Relaxed structures: I-42d CuAlSe2(101) on Pm-3m BaSnO3(110)

2 cells of CuAlSe2(101) on 3 of BaSnO3(110), with [010] along [1-10]; the film is strained by +4.6% and +0.2% in the plane and −2.4% along its normal. The learned potential PET-MAD placed the film on the substrate, for up to three pairs of terminations. DFT then relaxed up to 6 Å on each side of the interface, with the rest of the substrate held and the rest of the film rigid, and the same atoms of each slab alone.

The interface (20 Al, 21 Ba, 20 Cu, 63 O, 40 Se and 21 Sn atoms), relaxed in r2SCAN+rVV10:
185
Lattice="0 5.8312 0 -12.3698 0 0 0 0 57.6" pbc="T T F"
O -10.307 4.471 6.756
O -6.184 4.471 6.756
O -2.061 4.471 6.756
Ba -8.245 5.684 7.765
Ba -4.122 5.684 7.765
Ba 0.001 5.684 7.765
O -8.245 2.621 7.909
O -4.122 2.621 7.909
O 0.001 2.621 7.909
Sn -10.307 2.974 8.006
Sn -6.183 2.974 8.006
Sn -2.06 2.974 8.006
O -10.308 1.304 9.204
O -6.185 1.304 9.204
O -2.061 1.304 9.204
O -10.312 4.23 9.577
O -6.188 4.23 9.577
O -2.065 4.23 9.577
O -8.247 0.017 10.836
O -4.124 0.017 10.836
O -0.001 0.017 10.836
Sn -10.309 5.826 10.84
Sn -6.185 5.826 10.84
Sn -2.062 5.826 10.84
Ba -8.249 2.889 10.886
Ba -4.126 2.889 10.886
Ba -0.003 2.889 10.886
O -10.308 1.458 12.309
O -6.185 1.458 12.309
O -2.062 1.458 12.309
O -10.308 4.373 12.309
O -6.185 4.373 12.309
O -2.062 4.373 12.309
Ba -8.246 0 13.767
Ba -4.123 0 13.767
Ba 0 0 13.767
Sn -10.308 2.916 13.767
O -8.246 2.916 13.767
Sn -6.185 2.916 13.767
O -4.123 2.916 13.767
Sn -2.062 2.916 13.767
O 0 2.916 13.767
O -10.308 1.458 15.224
O -6.185 1.458 15.224
O -2.062 1.458 15.224
O -10.308 4.373 15.224
O -6.185 4.373 15.224
O -2.062 4.373 15.224
Sn -10.308 0 16.682
O -8.246 0 16.682
Sn -6.185 0 16.682
O -4.123 0 16.682
Sn -2.062 0 16.682
O 0 0 16.682
Ba -8.246 2.916 16.682
Ba -4.123 2.916 16.682
Ba 0 2.916 16.682
O -10.308 1.458 18.14
O -6.185 1.458 18.14
O -2.062 1.458 18.14
O -10.308 4.373 18.14
O -6.185 4.373 18.14
O -2.062 4.373 18.14
Ba -8.246 0 19.598
Ba -4.123 0 19.598
Ba 0 0 19.598
Sn -10.308 2.916 19.598
O -8.246 2.916 19.598
Sn -6.185 2.916 19.598
O -4.123 2.916 19.598
Sn -2.062 2.916 19.598
O 0 2.916 19.598
O -10.308 1.458 21.055
O -6.185 1.458 21.055
O -2.062 1.458 21.055
O -10.308 4.373 21.055
O -6.185 4.373 21.055
O -2.062 4.373 21.055
Ba -12.315 2.898 22.448
O -8.244 0.035 22.519
Sn -6.195 0.009 22.525
O 0 0.013 22.515
Ba -8.254 2.908 22.53
Ba -4.167 2.923 22.463
Sn -10.298 5.816 22.509
O -4.128 5.817 22.547
Sn -2.067 5.829 22.493
O -6.263 4.335 23.901
O -10.281 1.372 24.036
O -10.268 4.333 23.967
O -1.998 4.441 24.01
O -2.132 1.321 24.087
O -6.147 1.385 24.147
O -12.357 2.782 25.076
O -4.07 3.086 25.106
Sn -2.034 2.91 25.288
Ba -12.338 5.692 25.336
Ba -4.181 0.017 25.448
O -8.246 2.796 25.401
Ba -8.367 5.822 25.432
Sn -10.341 2.864 25.482
Sn -6.185 3.045 25.46
O -6.344 4.872 26.64
O -10.51 4.362 26.812
O -1.619 3.231 27.173
Se -10.87 1.261 27.767
Se -4.804 2.792 27.863
Al -0.725 2.251 28.294
Al -6.436 4.442 28.347
Se -2.186 0.317 28.622
Al -10.369 4.605 28.578
Se -8.375 3.281 28.883
Al -4.054 1.433 29.603
Se -12.103 3.533 30.015
Se -6.01 0.188 30.105
Cu -1.653 4.829 30.596
Cu -7.956 1.702 30.671
Se -9.736 0.197 31.047
Se -3.442 3.204 31.151
Cu -11.361 1.832 31.696
Cu -5.299 4.573 31.895
Se -0.986 0.439 32.395
Se -7.227 3.238 32.406
Al -2.863 1.815 32.996
Al -9.048 4.731 32.996
Se -4.736 0.408 33.591
Se -10.921 3.323 33.591
Al -6.603 1.819 34.189
Al -0.418 4.734 34.189
Se -8.446 0.372 34.807
Se -2.261 3.288 34.807
Cu -10.326 1.809 35.4
Cu -4.141 4.724 35.4
Se -12.172 0.34 36.019
Se -5.988 3.255 36.019
Cu -1.654 1.802 36.634
Cu -7.839 4.718 36.634
Se -3.539 0.375 37.232
Se -9.724 3.291 37.232
Al -5.386 1.815 37.852
Al -11.571 4.731 37.852
Se -7.259 0.408 38.446
Se -1.074 3.323 38.446
Al -9.127 1.819 39.044
Al -2.942 4.734 39.044
Se -10.969 0.372 39.663
Se -4.784 3.288 39.663
Cu -0.48 1.809 40.256
Cu -6.665 4.724 40.256
Se -2.326 0.34 40.875
Se -8.511 3.255 40.875
Cu -4.178 1.802 41.489
Cu -10.363 4.718 41.489
Se -6.063 0.375 42.088
Se -12.248 3.291 42.088
Al -7.91 1.815 42.707
Al -1.725 4.731 42.707
Se -9.783 0.408 43.302
Se -3.598 3.323 43.302
Al -11.65 1.819 43.9
Al -5.465 4.734 43.9
Se -1.123 0.372 44.519
Se -7.308 3.288 44.519
Cu -3.003 1.809 45.112
Cu -9.188 4.724 45.112
Se -4.85 0.34 45.73
Se -11.035 3.255 45.73
Cu -6.666 1.825 46.383
Cu -0.481 4.74 46.383
Se -8.549 0.384 46.912
Se -2.364 3.3 46.912
Al -10.357 1.838 47.561
Al -4.172 4.754 47.561
Se -12.275 0.481 48.146
Se -6.09 3.396 48.146
Al -1.762 1.933 48.835
Al -7.947 4.848 48.835
Se -3.718 0.528 49.309
Se -9.903 3.443 49.309
Cu -6.056 1.482 49.511
Cu -12.241 4.398 49.511
Cu -8.598 1.75 50.074
Cu -2.413 4.666 50.074
Se -7.33 0.059 50.851
Se -1.145 2.974 50.851

The strained slab of I-42d CuAlSe2(101) alone (20 Al, 20 Cu and 40 Se atoms), relaxed in r2SCAN+rVV10:
80
Lattice="0 5.8312 0 -12.3698 0 0 0 0 38.4" pbc="T T F"
Se -10.838 0.403 7.561
Se -4.653 3.319 7.56
Se -2.221 0.396 8.566
Se -8.406 3.312 8.566
Al -0.11 1.387 8.838
Al -6.294 4.302 8.838
Al -3.972 1.862 9.261
Al -10.157 4.778 9.261
Se -5.934 0.518 9.947
Se -12.119 3.434 9.947
Cu -7.866 1.929 10.47
Cu -1.681 4.845 10.47
Se -9.623 0.361 11.157
Se -3.438 3.276 11.157
Cu -11.516 1.835 11.639
Cu -5.331 4.751 11.639
Se -0.999 0.396 12.361
Se -7.184 3.311 12.361
Al -2.841 1.824 12.974
Al -9.026 4.739 12.974
Se -4.715 0.416 13.569
Se -10.899 3.332 13.569
Al -6.582 1.827 14.167
Al -0.397 4.743 14.167
Se -8.425 0.38 14.785
Se -2.24 3.296 14.785
Cu -10.305 1.817 15.379
Cu -4.12 4.733 15.379
Se -12.151 0.348 15.997
Se -5.966 3.264 15.997
Cu -1.633 1.811 16.612
Cu -7.818 4.726 16.612
Se -3.518 0.384 17.21
Se -9.703 3.299 17.21
Al -5.365 1.824 17.83
Al -11.55 4.739 17.83
Se -7.238 0.416 18.425
Se -1.053 3.332 18.425
Al -9.105 1.827 19.023
Al -2.921 4.743 19.023
Se -10.948 0.38 19.641
Se -4.763 3.296 19.641
Cu -0.458 1.817 20.234
Cu -6.643 4.733 20.234
Se -2.305 0.348 20.853
Se -8.49 3.264 20.853
Cu -4.157 1.811 21.468
Cu -10.342 4.726 21.468
Se -6.042 0.384 22.066
Se -12.227 3.299 22.066
Al -7.889 1.824 22.686
Al -1.704 4.739 22.686
Se -9.762 0.416 23.28
Se -3.577 3.332 23.28
Al -11.629 1.827 23.878
Al -5.444 4.743 23.878
Se -1.102 0.38 24.497
Se -7.287 3.296 24.497
Cu -2.982 1.817 25.09
Cu -9.167 4.733 25.09
Se -4.829 0.348 25.709
Se -11.014 3.264 25.709
Cu -6.645 1.833 26.362
Cu -0.46 4.749 26.362
Se -8.527 0.393 26.89
Se -2.342 3.308 26.89
Al -10.335 1.847 27.539
Al -4.151 4.763 27.539
Se -12.254 0.489 28.124
Se -6.069 3.405 28.124
Al -1.74 1.941 28.813
Al -7.925 4.857 28.813
Se -3.696 0.536 29.288
Se -9.881 3.452 29.288
Cu -6.035 1.491 29.489
Cu -12.22 4.406 29.489
Cu -8.577 1.759 30.053
Cu -2.392 4.674 30.053
Se -7.308 0.067 30.829
Se -1.124 2.983 30.829

The interface (20 Al, 21 Ba, 20 Cu, 63 O, 40 Se and 21 Sn atoms), relaxed in r2SCAN+rVV10:
185
Lattice="0 5.8312 0 -12.3698 0 0 0 0 57.6" pbc="T T F"
O -10.307 4.471 6.538
O -6.184 4.471 6.538
O -2.061 4.471 6.538
Ba -8.245 5.684 7.547
Ba -4.122 5.684 7.547
Ba 0.001 5.684 7.547
O -8.245 2.621 7.69
O -4.122 2.621 7.69
O 0.001 2.621 7.69
Sn -10.307 2.974 7.788
Sn -6.183 2.974 7.788
Sn -2.06 2.974 7.788
O -10.308 1.304 8.986
O -6.185 1.304 8.986
O -2.061 1.304 8.986
O -10.312 4.23 9.359
O -6.188 4.23 9.359
O -2.065 4.23 9.359
O -8.247 0.017 10.618
O -4.124 0.017 10.618
O -0.001 0.017 10.618
Sn -10.309 5.826 10.622
Sn -6.185 5.826 10.622
Sn -2.062 5.826 10.622
Ba -8.249 2.889 10.668
Ba -4.126 2.889 10.668
Ba -0.003 2.889 10.668
O -10.308 1.458 12.091
O -6.185 1.458 12.091
O -2.062 1.458 12.091
O -10.308 4.373 12.091
O -6.185 4.373 12.091
O -2.062 4.373 12.091
Ba -8.246 0 13.548
Ba -4.123 0 13.548
Ba 0 0 13.548
Sn -10.308 2.916 13.548
O -8.246 2.916 13.548
Sn -6.185 2.916 13.548
O -4.123 2.916 13.548
Sn -2.062 2.916 13.548
O 0 2.916 13.548
O -10.308 1.458 15.006
O -6.185 1.458 15.006
O -2.062 1.458 15.006
O -10.308 4.373 15.006
O -6.185 4.373 15.006
O -2.062 4.373 15.006
Sn -10.308 0 16.464
O -8.246 0 16.464
Sn -6.185 0 16.464
O -4.123 0 16.464
Sn -2.062 0 16.464
O 0 0 16.464
Ba -8.246 2.916 16.464
Ba -4.123 2.916 16.464
Ba 0 2.916 16.464
O -10.308 1.458 17.922
O -6.185 1.458 17.922
O -2.062 1.458 17.922
O -10.308 4.373 17.922
O -6.185 4.373 17.922
O -2.062 4.373 17.922
Ba -8.246 0 19.38
Ba -4.123 0 19.38
Ba 0 0 19.38
Sn -10.308 2.916 19.38
O -8.246 2.916 19.38
Sn -6.185 2.916 19.38
O -4.123 2.916 19.38
Sn -2.062 2.916 19.38
O 0 2.916 19.38
O -10.308 1.458 20.837
O -6.185 1.458 20.837
O -2.062 1.458 20.837
O -10.308 4.373 20.837
O -6.185 4.373 20.837
O -2.062 4.373 20.837
Ba -8.245 2.893 22.243
O -12.363 0.002 22.328
O -8.25 0.026 22.277
O -4.125 0.01 22.311
Ba -4.085 2.898 22.279
Ba -0.043 2.893 22.295
Sn -10.31 5.823 22.282
Sn -6.18 5.829 22.277
Sn -2.061 5.826 22.33
O -6.225 4.278 23.585
O -2.069 4.26 23.649
O -10.268 4.323 23.679
O -10.291 1.326 23.894
O -6.194 1.322 23.892
O -2.063 1.354 23.909
O -4.133 2.736 25.141
O -0.016 2.723 25.122
Sn -10.309 2.923 25.127
Sn -6.173 2.971 25.099
O -8.221 2.693 25.179
Ba -8.234 5.71 25.206
Sn -2.067 2.992 25.271
Ba -12.333 5.75 25.317
Ba -4.114 5.795 25.283
O -6.108 4.462 26.373
O -2.065 4.706 26.354
O -10.401 4.163 26.601
Se -2.084 1.978 27.916
Cu -6.765 3.986 28.13
Cu -1.802 5.448 28.099
Se -8.504 5.526 28.33
Cu -10.148 3.789 28.534
Cu -3.855 0.995 29.133
Se -12.152 5.033 29.316
Se -5.929 2.202 29.369
Al -1.582 3.486 29.77
Al -7.841 0.889 30.134
Se -9.775 2.328 30.457
Se -3.45 4.96 30.49
Al -11.563 0.777 31.08
Al -5.413 3.73 31.14
Se -1.048 2.19 31.727
Se -7.224 5.141 31.844
Cu -2.928 0.753 32.261
Cu -9.132 3.698 32.329
Se -4.74 2.281 32.946
Se -10.925 5.197 32.946
Cu -6.592 0.819 33.56
Cu -0.407 3.735 33.56
Se -8.477 2.246 34.159
Se -2.292 5.162 34.159
Al -10.324 0.806 34.778
Al -4.139 3.721 34.778
Se -12.197 2.213 35.373
Se -6.012 5.129 35.373
Al -1.694 0.802 35.971
Al -7.879 3.718 35.971
Se -3.537 2.249 36.59
Se -9.722 5.165 36.59
Cu -5.417 0.812 37.183
Cu -11.602 3.728 37.183
Se -7.264 2.281 37.801
Se -1.079 5.197 37.801
Cu -9.116 0.819 38.416
Cu -2.931 3.735 38.416
Se -11 2.246 39.014
Se -4.816 5.162 39.014
Al -0.478 0.806 39.634
Al -6.662 3.721 39.634
Se -2.351 2.213 40.229
Se -8.536 5.129 40.229
Al -4.218 0.802 40.827
Al -10.403 3.718 40.827
Se -6.061 2.249 41.446
Se -12.245 5.165 41.446
Cu -7.941 0.812 42.039
Cu -1.756 3.728 42.039
Se -9.787 2.281 42.657
Se -3.602 5.197 42.657
Cu -11.639 0.819 43.272
Cu -5.454 3.735 43.272
Se -1.154 2.246 43.87
Se -7.339 5.162 43.87
Al -3.001 0.806 44.49
Al -9.186 3.721 44.49
Se -4.874 2.213 45.085
Se -11.059 5.129 45.085
Al -6.742 0.802 45.683
Al -0.557 3.718 45.683
Se -8.585 2.231 46.284
Se -2.4 5.146 46.284
Cu -10.446 0.814 47.01
Cu -4.261 3.729 47.01
Se -12.34 2.269 47.491
Se -6.155 5.184 47.491
Cu -1.722 0.686 48.176
Cu -7.907 3.601 48.176
Se -3.65 2.114 48.69
Se -9.835 5.029 48.69
Al -5.608 0.767 49.387
Al -11.793 3.682 49.387
Al -9.469 1.229 49.827
Al -3.284 4.144 49.827
Se -7.364 2.229 50.09
Se -1.179 5.144 50.09
Se -11.126 2.211 51.084
Se -4.941 5.127 51.084

The strained slab of I-42d CuAlSe2(101) alone (20 Al, 20 Cu and 40 Se atoms), relaxed in r2SCAN+rVV10:
80
Lattice="0 5.8312 0 -12.3698 0 0 0 0 38.4" pbc="T T F"
Se -2.282 2.545 7.575
Se -8.467 5.46 7.576
Cu -0.991 0.845 8.27
Cu -7.176 3.76 8.27
Cu -3.55 1.098 8.908
Cu -9.735 4.014 8.908
Se -5.883 2.083 9.098
Se -12.068 4.999 9.098
Al -7.822 0.665 9.585
Al -1.637 3.581 9.585
Se -9.671 2.117 10.274
Se -3.486 5.033 10.274
Al -11.593 0.757 10.863
Al -5.408 3.673 10.863
Se -1.032 2.217 11.503
Se -7.217 5.133 11.503
Cu -2.911 0.77 12.036
Cu -9.096 3.686 12.036
Se -4.734 2.257 12.693
Se -10.919 5.173 12.693
Cu -6.585 0.794 13.308
Cu -0.401 3.71 13.308
Se -8.47 2.221 13.906
Se -2.285 5.137 13.906
Al -10.317 0.781 14.526
Al -4.132 3.697 14.526
Se -12.19 2.189 15.121
Se -6.005 5.104 15.121
Al -1.688 0.778 15.719
Al -7.873 3.693 15.719
Se -3.53 2.224 16.337
Se -9.715 5.14 16.337
Cu -5.411 0.788 16.93
Cu -11.596 3.703 16.93
Se -7.257 2.257 17.549
Se -1.072 5.173 17.549
Cu -9.109 0.794 18.164
Cu -2.924 3.71 18.164
Se -10.994 2.221 18.762
Se -4.809 5.137 18.762
Al -0.471 0.781 19.381
Al -6.656 3.697 19.381
Se -2.344 2.189 19.976
Se -8.529 5.104 19.976
Al -4.212 0.778 20.575
Al -10.396 3.693 20.575
Se -6.054 2.224 21.193
Se -12.239 5.14 21.193
Cu -7.934 0.788 21.786
Cu -1.749 3.703 21.786
Se -9.781 2.257 22.405
Se -3.596 5.173 22.405
Cu -11.633 0.794 23.019
Cu -5.448 3.71 23.019
Se -1.148 2.221 23.618
Se -7.333 5.137 23.618
Al -2.995 0.781 24.237
Al -9.18 3.697 24.237
Se -4.868 2.189 24.832
Se -11.053 5.104 24.832
Al -6.735 0.778 25.43
Al -0.55 3.693 25.43
Se -8.578 2.206 26.031
Se -2.393 5.122 26.031
Cu -10.439 0.789 26.757
Cu -4.254 3.705 26.757
Se -12.334 2.244 27.238
Se -6.149 5.16 27.238
Cu -1.716 0.661 27.923
Cu -7.901 3.577 27.923
Se -3.643 2.089 28.437
Se -9.828 5.005 28.437
Al -5.602 0.742 29.135
Al -11.787 3.658 29.135
Al -9.462 1.204 29.574
Al -3.277 4.12 29.574
Se -7.357 2.204 29.838
Se -1.172 5.12 29.838
Se -11.12 2.187 30.831
Se -4.935 5.102 30.831
